Relaxed point defects in SnGeO2F4 (P-1)

Each is one defect in a periodic cell, named by the atoms that it adds and removes. Nearby atoms may have rearranged, and its site needn't be the most stable one. Unless it was free, the lattice is the bulk crystal's, which may come from another functional.

Sn in place of one F atom (F31Ge8O16Sn9, charge -3), loosely relaxed in r2SCAN:
64
Lattice="1.0482 -5.3736 8.1372 -4.2538 3.5289 8.154 -5.2304 -9.063 -0.0471" pbc="T T T"
Sn -2.723 -4.493 0.449
Ge -2.324 -1.353 2.054
F -3.306 -6.594 2.386
F -0.605 -2.079 2.465
O -5.7 -7.241 2.959
O -3.048 -2.701 2.963
F -4.818 -4.864 3.675
F -2.103 -0.321 3.661
Sn -2.104 1.713 4.012
Sn -2.161 -7.288 4.129
F -1.99 -5.25 4.494
F -4.587 -9.852 4.575
O -3.823 -7.38 5.048
O -1 -2.897 5.136
F -3.419 -3.393 5.496
F -6.198 -7.899 5.628
Ge -7.042 -4.349 6.02
Ge -4.441 -8.616 6.144
Ge -1.747 -4.199 6.055
F -5.52 -5.336 6.261
F -2.852 -0.462 6.44
F 0.004 -4.826 6.498
F -2.814 -9.335 6.552
O -7.969 -5.584 6.896
O -5.447 -0.625 6.886
O -5.255 -9.913 7.024
O -2.408 -5.501 6.963
F -4.328 -7.463 7.599
F -6.927 -3.43 7.592
F -1.772 -2.926 7.576
Sn -4.657 -2.465 7.625
F -4.296 1.534 7.674
Sn -6.823 -9.913 8.11
Sn -9.434 -5.522 8.137
Sn -4.104 -5.276 8.187
F -6.764 -7.896 8.539
F -4.069 -12.378 8.583
F -1.498 -7.745 8.634
O -3.238 -0.964 9.089
O -3.537 -9.829 9.341
O -5.821 -5.6 9.311
O -0.499 -5.437 9.252
F -5.817 -10.624 9.8
F -8.32 -5.923 9.819
F -2.925 -5.972 9.974
Ge -4.021 -11.269 10.185
Ge -6.609 -6.824 10.192
Ge -4.169 -2.341 10.238
F -5.506 -0.984 10.478
F -4.923 -7.769 10.561
F -2.251 -3.307 10.579
O -7.375 -8.162 11.02
O -4.811 -3.675 11.293
F -3.516 -1.29 11.807
F -6.446 -5.834 11.867
Sn -3.651 -8.185 12.087
Sn -3.685 0.735 12.203
F -6.236 -10.676 12.528
F -3.575 -6.177 12.6
O -2.652 -3.68 13.215
O -5.115 -8.374 13.351
F -7.616 -8.727 13.735
F -5.117 -3.925 13.909
Ge -3.462 -4.86 14.159

Sn in place of one F atom (F31Ge8O16Sn9, charge +2, atomic moments summing to 0.9 μB), loosely relaxed in r2SCAN:
64
Lattice="1.0482 -5.3736 8.1372 -4.2538 3.5289 8.154 -5.2304 -9.063 -0.0471" pbc="T T T"
Sn -2.605 -4.195 2.285
F -3.279 -6.619 2.466
F -0.723 -2.134 2.561
O -5.659 -7.033 3.007
O -3.196 -2.388 3.186
F -4.587 -4.39 3.642
F -2.118 -0.118 3.662
Sn -4.677 -11.751 4.114
Sn -2.128 -7.262 4.059
Sn -7.227 -7.185 4.092
Sn -4.818 -2.46 4.434
F -4.69 -9.728 4.54
F -2.049 -5.241 4.579
O -1.083 -2.91 5.15
O -3.67 -7.36 5.189
F -6.09 -7.681 5.708
F -3.501 -3.261 5.818
Ge -4.452 -8.627 6.112
Ge -7.149 -4.348 6.183
Ge -1.819 -4.11 6.201
F -2.794 -9.562 6.332
O -4.911 -1.085 6.396
F -2.667 -0.183 6.393
F -5.434 -5.083 6.494
F -0.166 -4.981 6.535
O -5.259 -9.876 7.043
O -7.925 -5.702 6.977
O -2.592 -5.387 7.108
Sn -6.569 -1.466 7.488
F -4.464 1.369 7.561
F -4.243 -7.55 7.685
F -1.669 -2.934 7.687
F -7.015 -3.477 7.869
Sn -4.209 -5.53 8.139
Sn -1.7 -0.888 8.064
Sn -4.246 3.381 8.157
F -4.164 -12.461 8.481
F -4.133 -3.494 8.629
F -6.757 -8.022 8.68
F -1.519 -7.804 8.922
O -3.358 -1.096 9.102
O -3.139 -10.073 9.172
O -5.77 -5.67 9.248
O -0.464 -5.364 9.286
F -5.731 -10.471 9.676
F -8.25 -6.072 9.746
F -2.97 -5.787 9.818
Ge -4.1 -11.326 9.904
Ge -6.566 -6.889 10.216
Ge -1.325 -6.535 10.249
Ge -3.791 -2.397 10.201
F -2.184 -3.162 10.539
F -4.909 -7.645 10.826
O -4.876 -3.453 11.025
O -7.351 -8.127 11.185
F -6.449 -5.715 11.738
F -3.744 -1.187 11.671
F -3.642 -5.776 12.28
F -6.089 -10.53 12.641
O -2.662 -3.508 13.148
O -5.371 -8.195 13.712
F -5.108 -4.188 13.804
F -7.773 -8.865 13.895
Ge -3.354 -4.849 14.007

Sn in place of one F atom (F31Ge8O16Sn9, charge +4, atomic moments summing to 0.8 μB), loosely relaxed in r2SCAN:
64
Lattice="1.0482 -5.3736 8.1372 -4.2538 3.5289 8.154 -5.2304 -9.063 -0.0471" pbc="T T T"
Sn -5.191 -9.012 0.034
Ge -2.314 -1.3 2.061
F -3.329 -6.614 2.446
F -0.648 -2.151 2.411
O -3.095 -2.658 2.874
O -5.742 -7.197 3.01
F -4.887 -4.765 3.651
F -2.203 -0.299 3.651
Sn -4.696 -11.636 4.029
Sn -2.158 -7.282 4.011
Sn -7.315 -7.364 4.08
F -4.605 -9.653 4.438
F -1.906 -5.292 4.577
O -1.042 -2.882 5.102
O -3.645 -7.353 5.24
F -3.444 -3.128 5.631
F -6.137 -7.813 5.73
Ge -4.452 -8.683 6.055
Ge -1.654 -4.192 6.089
F -2.76 -9.486 6.549
F -0.055 -4.993 6.487
F -5.382 -5.045 6.551
F -2.951 -0.552 6.592
O -5.246 -9.994 6.905
O -7.831 -5.339 7.134
O -2.654 -5.255 7.062
O -5.404 -0.74 7.159
Sn -4.702 -2.636 7.262
F -1.554 -3.039 7.601
F -4.258 -7.733 7.731
F -4.336 1.546 7.666
F -6.741 -2.822 7.929
Sn -4.16 -5.789 8.108
Sn -1.545 -1.027 8.112
Sn -1.758 -9.682 8.351
F -1.529 -7.703 8.536
F -4.045 -12.362 8.626
F -6.876 -8.133 8.616
O -3.366 -1.706 8.841
O -5.789 -5.7 9.123
O -3.387 -9.901 9.31
O -0.533 -5.399 9.251
F -5.773 -10.543 9.766
F -8.239 -6.001 9.786
F -2.999 -5.893 9.803
F -5.622 -1.283 9.855
Ge -6.618 -6.876 10.132
Ge -3.999 -11.289 10.194
Ge -3.983 -2.263 10.425
F -4.933 -7.726 10.545
F -2.341 -3.1 10.71
O -4.889 -3.635 10.928
O -7.352 -8.143 11.108
F -6.395 -5.753 11.675
F -3.684 -1.131 11.75
Sn -3.666 -8.138 12.034
F -6.213 -10.62 12.625
F -3.631 -6.188 12.819
O -2.647 -3.691 13.302
O -4.962 -8.312 13.612
F -7.615 -8.639 13.778
F -5.122 -4.167 13.79
Ge -6.103 -9.629 14.121
Ge -3.479 -4.876 14.257

Sn in place of one O atom (F32Ge8O15Sn9, charge +2), loosely relaxed in r2SCAN:
64
Lattice="1.0482 -5.3736 8.1372 -4.2538 3.5289 8.154 -5.2304 -9.063 -0.0471" pbc="T T T"
Ge -4.945 -5.914 1.981
Ge -2.261 -1.428 2.061
F -3.255 -6.681 2.427
F -0.639 -2.233 2.415
O -5.648 -7.217 2.934
O -3.186 -2.614 2.93
F -4.801 -4.846 3.565
F -2.123 -0.306 3.612
Sn -7.253 -7.332 3.995
Sn -4.755 -2.862 4.013
Sn -4.696 -11.756 4.055
Sn -2.285 -7.143 4.294
F -2.045 -5.098 4.543
F -4.648 -9.695 4.553
O -1.078 -2.743 5.149
O -3.936 -7.194 5.245
F -6.293 -7.811 5.725
F -3.55 -3.228 5.665
Ge -4.532 -8.595 6.099
Ge -1.843 -3.995 6.113
Ge -4.511 0.487 6.255
F -2.787 -9.282 6.432
F -5.495 -5.08 6.455
F -0.145 -4.796 6.539
F -2.851 -0.341 6.493
O -5.317 -0.894 6.95
O -7.905 -5.413 7.04
O -2.572 -5.321 7.025
O -5.209 -9.87 7.057
F -6.964 -3.008 7.595
F -4.324 -7.456 7.723
F -1.743 -2.868 7.651
F -4.141 1.558 7.674
Sn -4.233 -5.447 7.986
Sn -4.179 -14.35 8.134
Sn -6.79 -9.916 8.116
Sn -1.605 -9.886 8.052
F -4.279 -3.437 8.346
F -4.108 -12.358 8.551
F -1.426 -7.885 8.625
F -6.679 -7.833 8.6
O -3.221 -0.896 9.103
O -3.168 -9.998 9.17
O -0.538 -5.507 9.23
O -5.489 -5.508 9.565
F -5.62 -10.483 9.741
F -8.14 -5.943 9.709
F -5.693 -1.456 9.714
F -3.002 -5.661 9.87
Ge -3.981 -2.162 9.995
Ge -6.583 -6.883 10.226
F -4.938 -7.803 10.52
F -2.087 -3.256 10.544
O -7.436 -8.196 11.029
Sn -4.275 -4.469 11.179
F -3.87 -1.186 11.685
F -6.518 -5.909 11.786
F -3.927 -6.16 12.38
F -6.326 -10.742 12.682
O -2.861 -4.01 12.908
O -5.303 -8.342 13.219
F -7.751 -8.669 13.84
Ge -6.108 -9.531 14.204
F -5.049 -3.943 14.173

Sn in place of one O atom (F32Ge8O15Sn9, charge +4), loosely relaxed in r2SCAN:
64
Lattice="1.0482 -5.3736 8.1372 -4.2538 3.5289 8.154 -5.2304 -9.063 -0.0471" pbc="T T T"
Ge -2.209 -1.49 2.08
F -3.311 -6.748 2.416
F -0.598 -2.287 2.446
O -5.83 -7.225 2.837
O -3.183 -2.64 2.945
F -4.848 -4.93 3.557
F -2.154 -0.3 3.602
Sn -4.745 -2.967 4.026
Sn -4.673 -11.669 4.126
Sn -7.277 -7.342 4.081
Sn -2.25 -7.069 4.143
F -4.611 -9.623 4.465
F -2 -5.116 4.558
O -3.832 -7.178 5.205
O -1.085 -2.733 5.154
F -6.209 -7.79 5.742
F -3.544 -3.266 5.693
Ge -4.429 -8.591 6.042
Ge -1.834 -3.967 6.152
Ge -4.527 0.412 6.226
F -2.739 -9.351 6.379
F -2.834 -0.357 6.394
F -5.464 -5.048 6.498
F -0.17 -4.793 6.544
O -5.129 -9.897 6.957
O -7.897 -5.435 7.047
O -5.29 -0.92 7.048
O -2.559 -5.263 7.113
F -6.933 -3.032 7.639
F -4.228 1.571 7.568
F -4.229 -7.527 7.693
F -1.817 -2.802 7.666
Sn -6.726 -9.851 7.977
Sn -4.228 -5.538 7.973
Sn -4.184 -14.372 8.126
Sn -1.645 -9.911 8.052
F -4.118 -12.367 8.527
F -1.411 -7.93 8.633
F -6.605 -7.806 8.575
F -4.273 -3.356 8.951
O -3.152 -0.623 8.988
O -3.177 -10.008 9.208
O -0.534 -5.559 9.237
O -5.485 -5.555 9.52
F -5.691 -10.48 9.67
F -8.137 -5.978 9.715
F -5.648 -1.493 9.809
F -2.993 -5.65 9.901
Ge -3.884 -1.829 9.914
Ge -3.998 -11.297 10.076
Ge -6.597 -6.903 10.2
F -4.922 -7.751 10.567
F -2.615 -3.035 10.603
O -7.392 -8.161 11.122
Sn -4.27 -4.691 11.187
F -3.915 -1.195 11.605
F -6.435 -5.752 11.758
F -3.877 -6.242 12.496
F -6.352 -10.75 12.684
O -2.876 -4.044 12.894
O -5.292 -8.368 13.239
F -7.756 -8.665 13.881
F -5.133 -4.11 13.918
Ge -6.114 -9.532 14.234

Sn in place of one O atom (F32Ge8O15Sn9, charge +6), loosely relaxed in r2SCAN:
64
Lattice="1.0482 -5.3736 8.1372 -4.2538 3.5289 8.154 -5.2304 -9.063 -0.0471" pbc="T T T"
Ge -2.088 -1.565 1.926
Ge -5.029 -6.048 2.071
F -0.466 -2.243 2.438
O -3.193 -2.536 2.81
F -3.347 -6.735 2.884
O -5.871 -7.307 2.976
F -4.878 -5.004 3.683
Sn -4.708 -3.033 3.929
Sn -4.541 -11.511 4.159
F -1.629 -5.104 4.25
F -4.582 -9.448 4.443
Sn -2.483 -6.806 4.753
O -1.02 -2.646 5.051
F -3.406 -3.349 5.483
F -6.475 -8.012 5.712
O -4.21 -7.077 5.662
Ge -1.686 -3.969 5.973
Ge -4.686 -8.719 6.133
Ge -7.1 -4.071 6.123
F -2.892 -9.3 6.35
F -3.003 -0.531 6.37
O -2.507 -5.495 6.501
F -0.066 -4.713 6.53
F -5.323 -4.725 6.819
O -5.269 -10.125 6.941
O -7.784 -5.477 6.915
O -5.478 -0.921 6.974
F -4.132 1.517 7.531
F -1.939 -3.08 7.587
Sn -4.074 -5.933 7.666
F -6.998 -3.007 7.679
F -4.255 -7.887 7.952
Sn -1.631 -1.086 8.037
Sn -1.78 -9.899 8.058
Sn -9.323 -5.523 8.081
F -6.683 -8.028 8.483
F -1.518 -7.856 8.491
F -3.963 -12.493 8.677
O -3.285 -0.814 8.95
O -0.37 -5.609 9.179
F -2.894 -5.193 9.173
O -3.184 -10.101 9.357
O -5.178 -5.828 9.536
F -5.745 -10.694 9.631
F -7.888 -6.003 9.59
F -5.735 -1.031 9.84
Ge -6.422 -7.073 9.987
F -4.915 -3.264 10.06
Ge -4.098 -1.672 10.153
F -4.901 -8.137 10.437
F -2.672 -3.023 10.614
Sn -3.88 -4.881 10.966
O -7.159 -7.843 11.335
F -1.701 -5.416 11.304
F -3.658 -1.003 11.725
F -5.781 -4.727 11.87
F -3.95 -6.353 12.33
Sn -1.154 -3.53 12.273
F -6.381 -10.648 12.606
O -3.065 -4.072 12.846
O -5.177 -8.355 13.265
F -7.694 -8.571 13.927
F -5.191 -3.938 14.111
Ge -3.572 -4.993 14.366

Sn in place of one O atom (F32Ge8O15Sn9, charge +3, atomic moments summing to 0.9 μB), loosely relaxed in r2SCAN:
64
Lattice="1.0482 -5.3736 8.1372 -4.2538 3.5289 8.154 -5.2304 -9.063 -0.0471" pbc="T T T"
Ge -2.232 -1.454 2.065
F -3.275 -6.72 2.419
F -0.614 -2.254 2.423
O -5.715 -7.224 2.891
O -3.173 -2.624 2.942
F -4.809 -4.886 3.565
F -2.143 -0.293 3.6
Sn -7.265 -7.323 4.017
Sn -4.746 -2.912 4.015
Sn -4.681 -11.711 4.084
Sn -2.323 -7.109 4.227
F -4.642 -9.66 4.529
F -2.003 -5.124 4.521
O -1.082 -2.747 5.14
O -3.931 -7.186 5.237
F -6.285 -7.803 5.735
F -3.54 -3.252 5.674
Ge -4.521 -8.593 6.095
Ge -1.828 -3.99 6.125
Ge -4.519 0.45 6.239
F -2.796 -9.304 6.424
F -5.476 -5.044 6.482
F -0.148 -4.804 6.531
F -2.858 -0.366 6.469
O -5.206 -9.882 7.033
O -7.899 -5.415 7.039
O -2.563 -5.322 7.024
O -5.319 -0.899 6.988
F -6.946 -3.011 7.617
F -4.212 1.573 7.616
F -4.307 -7.477 7.717
F -1.749 -2.862 7.655
Sn -4.217 -5.47 7.973
Sn -4.177 -14.349 8.127
Sn -6.79 -9.908 8.082
Sn -1.633 -9.89 8.053
F -4.111 -12.353 8.537
F -1.431 -7.896 8.621
F -6.675 -7.835 8.604
F -4.183 -3.448 8.579
O -3.207 -0.822 9.099
O -3.176 -9.996 9.194
O -0.534 -5.526 9.229
O -5.482 -5.525 9.536
F -5.657 -10.486 9.728
F -8.135 -5.944 9.711
F -5.696 -1.485 9.749
F -2.998 -5.677 9.883
Ge -3.968 -2.053 10.016
Ge -3.947 -11.288 10.098
Ge -6.581 -6.869 10.205
F -4.925 -7.769 10.539
F -2.265 -3.228 10.57
O -7.391 -8.134 11.104
Sn -4.224 -4.544 11.165
F -3.844 -1.181 11.68
F -6.469 -5.761 11.77
F -3.907 -6.179 12.412
F -6.325 -10.737 12.679
O -2.859 -4.024 12.917
O -5.289 -8.343 13.229
F -7.749 -8.655 13.859
F -5.117 -4.052 13.98
Ge -6.107 -9.52 14.217

Sn in place of one O atom (F32Ge8O15Sn9, charge +1, atomic moments summing to 0.9 μB), loosely relaxed in r2SCAN:
64
Lattice="1.0482 -5.3736 8.1372 -4.2538 3.5289 8.154 -5.2304 -9.063 -0.0471" pbc="T T T"
Sn -5.215 -9.018 -0.03
Ge -2.308 -1.434 2.025
F -3.306 -6.675 2.352
F -0.652 -2.208 2.426
O -5.683 -7.207 2.95
O -3.146 -2.658 2.95
F -4.798 -4.846 3.55
F -2.171 -0.306 3.578
Sn -7.285 -7.338 4.014
Sn -4.721 -2.864 4.033
Sn -4.696 -11.695 4.058
Sn -2.296 -7.007 4.297
F -4.619 -9.646 4.527
F -2.094 -4.922 4.493
O -1.043 -2.659 5.213
O -3.962 -7.166 5.256
F -6.308 -7.832 5.738
F -3.542 -3.177 5.715
Ge -4.536 -8.582 6.102
Ge -1.827 -3.951 6.109
Ge -4.504 0.419 6.26
F -2.799 -9.302 6.41
F -5.491 -5.084 6.423
F -0.138 -4.793 6.516
F -2.845 -0.425 6.498
O -2.56 -5.33 6.945
O -5.226 -9.868 7.046
O -7.905 -5.422 7.008
O -5.307 -0.919 7.05
F -6.979 -3.017 7.597
F -4.291 -7.497 7.722
F -1.732 -2.891 7.688
F -4.127 1.515 7.691
Sn -4.204 -5.475 7.944
Sn -6.808 -9.932 8.115
Sn -1.65 -9.885 8.056
F -4.242 -3.504 8.362
F -4.139 -12.39 8.545
F -6.666 -7.87 8.593
F -1.467 -7.881 8.599
O -3.246 -10.001 9.13
O -3.226 -0.868 9.136
O -0.515 -5.53 9.21
O -5.536 -5.552 9.427
F -8.145 -5.941 9.699
F -2.959 -5.903 9.704
F -5.781 -1.307 9.747
F -5.665 -10.509 9.751
Ge -4.069 -2.082 10.049
Ge -3.931 -11.302 10.102
Ge -6.557 -6.867 10.197
F -4.902 -7.775 10.551
F -2.129 -3.381 10.554
O -7.427 -8.142 11.038
Sn -4.268 -4.481 11.175
F -6.387 -5.89 11.745
F -3.856 -1.092 11.776
F -3.748 -6.222 12.611
F -6.315 -10.719 12.654
O -2.812 -3.95 13.034
O -5.283 -8.344 13.223
F -7.735 -8.641 13.835
Ge -6.105 -9.531 14.192
F -5.038 -4.029 14.184

Sn in place of one O atom (F32Ge8O15Sn9, charge +5, atomic moments summing to 0.9 μB), loosely relaxed in r2SCAN:
64
Lattice="1.0482 -5.3736 8.1372 -4.2538 3.5289 8.154 -5.2304 -9.063 -0.0471" pbc="T T T"
Ge -2.182 -1.468 1.932
Ge -5.015 -5.993 2.059
F -0.528 -2.138 2.433
O -3.19 -2.558 2.837
F -3.338 -6.675 2.871
O -5.839 -7.257 2.961
F -2.479 -0.145 3.318
F -4.881 -4.915 3.648
Sn -4.691 -2.952 4
Sn -4.563 -11.526 4.08
F -1.649 -5.117 4.259
F -4.51 -9.493 4.468
Sn -2.473 -6.845 4.727
O -1.022 -2.665 5.031
F -3.413 -3.295 5.564
F -6.397 -8.044 5.711
O -4.16 -7.152 5.673
Ge -1.696 -3.969 5.971
Ge -4.634 -8.793 6.175
Ge -4.535 0.353 6.208
F -2.854 -9.354 6.416
F -2.914 -0.543 6.417
O -2.535 -5.488 6.497
F -5.345 -4.821 6.537
F -0.076 -4.736 6.469
O -5.267 -10.198 6.95
O -7.802 -5.43 6.961
O -5.388 -0.9 7.052
F -4.151 1.531 7.538
Sn -4.148 -5.984 7.587
F -1.898 -3.108 7.616
F -6.946 -3.001 7.645
F -4.313 -7.947 7.953
Sn -1.683 -9.895 8.115
Sn -9.388 -5.489 8.053
Sn -1.618 -1.092 8.06
F -6.72 -8.022 8.441
F -1.483 -7.863 8.508
F -3.987 -12.443 8.653
O -3.268 -0.831 8.975
O -0.444 -5.55 9.116
F -2.905 -5.755 9.237
O -5.429 -5.676 9.22
O -3.158 -10.075 9.327
F -8.044 -5.945 9.629
F -5.702 -10.575 9.677
Ge -6.533 -6.96 9.884
F -5.66 -0.987 9.879
F -5.012 -3.216 10.204
Ge -4.035 -1.727 10.19
F -2.646 -3.001 10.54
F -4.829 -7.619 10.56
Sn -4.051 -5.018 10.969
O -7.225 -7.913 11.152
F -3.644 -1.021 11.765
F -6.033 -4.948 11.878
Sn -1.115 -3.58 12.263
F -6.33 -10.681 12.638
F -3.772 -6.302 12.688
O -2.962 -4.001 12.923
O -5.256 -8.314 13.201
F -7.714 -8.582 13.855
F -5.173 -3.99 14.011
Ge -6.064 -9.451 14.22

F in place of one O atom (F65Ge16O31Sn16, charge +1), loosely relaxed in r2SCAN:
128
Lattice="0.5598 -11.6695 4.0367 1.5365 0.9223 12.2378 -10.044 6.1355 4.0703" pbc="T T T"
O -1.592 -0.131 1.073
Ge -2.37 -1.382 2.027
F -0.686 -2.201 2.437
O -0.492 -7.076 2.985
F 0.459 -4.686 3.565
F -2.208 -0.251 3.57
Sn -2.088 -7.216 4.052
Sn -4.738 -2.768 4.055
Sn 0.521 -2.667 4.076
Sn -2.131 1.762 4.081
F -2.016 -5.199 4.558
F -4.677 -0.753 4.553
F -7.315 3.715 4.56
O -3.684 -7.346 5.119
O -6.329 -2.903 5.129
O -1.071 -2.801 5.149
O -8.985 1.561 5.137
O -3.733 1.635 5.141
F -0.865 -7.697 5.684
F -3.531 -3.247 5.689
F -6.185 1.197 5.69
F -0.969 1.245 5.746
F -8.812 5.671 5.7
Ge 0.798 -8.523 6.1
Ge -7.113 -4.152 6.08
Ge -1.847 -4.057 6.097
Ge -9.76 0.308 6.094
Ge -4.5 0.379 6.097
Ge 0.729 0.461 6.157
F -2.784 -9.428 6.477
F -5.427 -4.974 6.505
F -0.173 -4.884 6.51
F -8.083 -0.525 6.497
F -2.82 -0.455 6.489
O 0.039 -9.781 7.058
O -2.623 -5.305 7.061
O -5.266 -0.878 7.065
O 0.018 -0.839 7.076
O -7.918 3.62 7.089
F -4.297 -7.485 7.624
F 0.985 -7.395 7.641
F -6.933 -3.022 7.633
F -4.329 1.507 7.645
F -1.717 -2.918 7.653
Sn -4.213 -5.487 8.117
Sn 1.046 -5.371 8.138
Sn -6.868 -1.007 8.114
Sn -1.582 -0.894 8.113
Sn -4.252 3.519 8.152
F -1.489 -7.892 8.616
F -9.386 -3.523 8.633
F -6.786 0.997 8.637
F -1.51 1.112 8.637
F -4.163 -3.438 8.737
F -9.429 5.49 8.652
O -5.78 -5.555 9.234
O -0.543 -5.507 9.213
O -8.424 -1.154 9.235
O -3.186 -0.95 9.164
O -5.843 3.39 9.225
F -3.002 -5.925 9.757
F -5.624 -1.558 9.786
F -0.415 -1.412 9.769
F -8.305 2.972 9.767
F -3.039 3.049 9.79
Ge -6.585 -6.838 10.127
Ge -3.92 -2.206 10.1
Ge -1.318 -6.761 10.166
Ge 1.28 -2.221 10.178
Ge -6.628 2.145 10.18
F -4.911 -7.651 10.558
F 0.358 -7.581 10.581
F -7.507 -3.224 10.616
F -2.394 -3.122 10.597
F -4.946 1.309 10.588
O -2.102 -8.01 11.115
O 0.49 -3.477 11.122
O -7.405 0.893 11.133
O -2.137 0.964 11.139
F -4.807 -3.488 11.152
F 1.48 -10.092 11.749
F -6.383 -5.633 11.71
F -1.16 -5.617 11.712
F -3.831 -1.222 11.672
F 1.451 -1.097 11.729
F -6.459 3.285 11.724
Sn 1.571 -8.063 12.211
Sn -1.067 -3.611 12.233
Sn -3.724 0.853 12.214
Sn 1.535 0.919 12.234
Sn -6.395 5.3 12.228
Sn -6.478 -3.708 12.301
F -3.624 -6.127 12.684
F -6.226 -1.736 12.677
F -1.014 -1.596 12.711
F -8.924 2.779 12.708
F -3.663 2.862 12.713
O -2.702 -3.748 13.242
O -0.018 -8.177 13.292
O -8.069 -3.755 13.34
O -5.322 0.669 13.268
O -7.987 5.171 13.299
F -5.14 -4.138 13.758
F -7.769 0.259 13.827
F -2.522 0.353 13.841
F 0.133 -4.08 13.859
F -5.167 4.816 13.851
Ge -0.797 -9.438 14.233
Ge -3.43 -5.007 14.231
Ge -6.096 -0.549 14.264
Ge -3.489 3.986 14.263
F 0.88 -10.263 14.647
F -7.034 -5.837 14.625
F -1.766 -5.81 14.643
F -4.422 -1.375 14.657
F -7.087 3.087 14.669
O -4.255 -6.229 15.17
O -6.885 -1.814 15.188
O -1.615 -1.718 15.208
O -4.278 2.734 15.209
F -0.632 -8.311 15.787
F -3.286 -3.858 15.757
F -5.932 0.586 15.789
Sn -5.862 2.609 16.295
F -5.741 -4.359 16.771
F -8.39 0.093 16.785
F -7.252 -2.4 17.912
O -6.35 -4.482 19.277
